Relaxed structures: CaFe2SiP

Films of CaFe2SiP with (100) faces were cut to different thicknesses. Each has the bulk's composition, and bare surfaces. The in-plane lattice was held at the bulk's, and all atoms relaxed.

The (100) surface of CaFe2SiP (I4mm), 3.9 Å film, spin-polarized, relaxed in PBEsol:
10
Lattice="3.8518 0 0 0 9.5818 0 0 0 14.9259" pbc="T T F"
Si 1.926 8.444 6.212
P 1.926 1.24 6.419
Ca 1.926 4.667 6.491
Fe 0 7.268 6.651
Fe 0 2.233 6.905
Fe 1.926 7.024 8.021
Fe 1.926 2.477 8.274
Ca 0 9.458 8.435
P 0 6.031 8.507
Si 0 3.653 8.714

The (100) surface of CaFe2SiP (I4mm), 5.8 Å film, spin-polarized, relaxed in PBEsol:
15
Lattice="3.8518 0 0 0 9.5818 0 0 0 16.8519" pbc="T T F"
Ca 1.926 4.763 6.389
Si 1.926 8.374 6.422
P 1.926 1.273 6.477
Fe 0 2.262 6.627
Fe 0 7.277 6.861
Ca 0 0.05 8.426
Fe 1.926 2.364 8.426
Si 0 3.532 8.426
P 0 5.815 8.426
Fe 1.926 7.105 8.426
Fe 0 7.277 9.991
Fe 0 2.262 10.225
P 1.926 1.273 10.375
Si 1.926 8.374 10.43
Ca 1.926 4.763 10.463

The (100) surface of CaFe2SiP (I4mm), 7.7 Å film, spin-polarized, relaxed in PBEsol:
20
Lattice="3.8518 0 0 0 9.5818 0 0 0 18.7778" pbc="T T F"
Ca 1.926 4.777 6.432
Si 1.926 8.328 6.404
P 1.926 1.268 6.479
Fe 0 2.297 6.67
Fe 0 7.204 6.738
Ca 0 0.001 8.349
Fe 1.926 2.371 8.408
Fe 1.926 7.114 8.385
Si 0 3.558 8.505
P 0 5.995 8.519
P 1.926 1.204 10.259
Si 1.926 8.349 10.273
Fe 0 2.323 10.393
Ca 1.926 4.792 10.429
Fe 0 7.162 10.37
Fe 1.926 2.413 12.04
Fe 1.926 7.088 12.108
P 0 6.059 12.299
Ca 0 9.568 12.346
Si 0 3.537 12.374
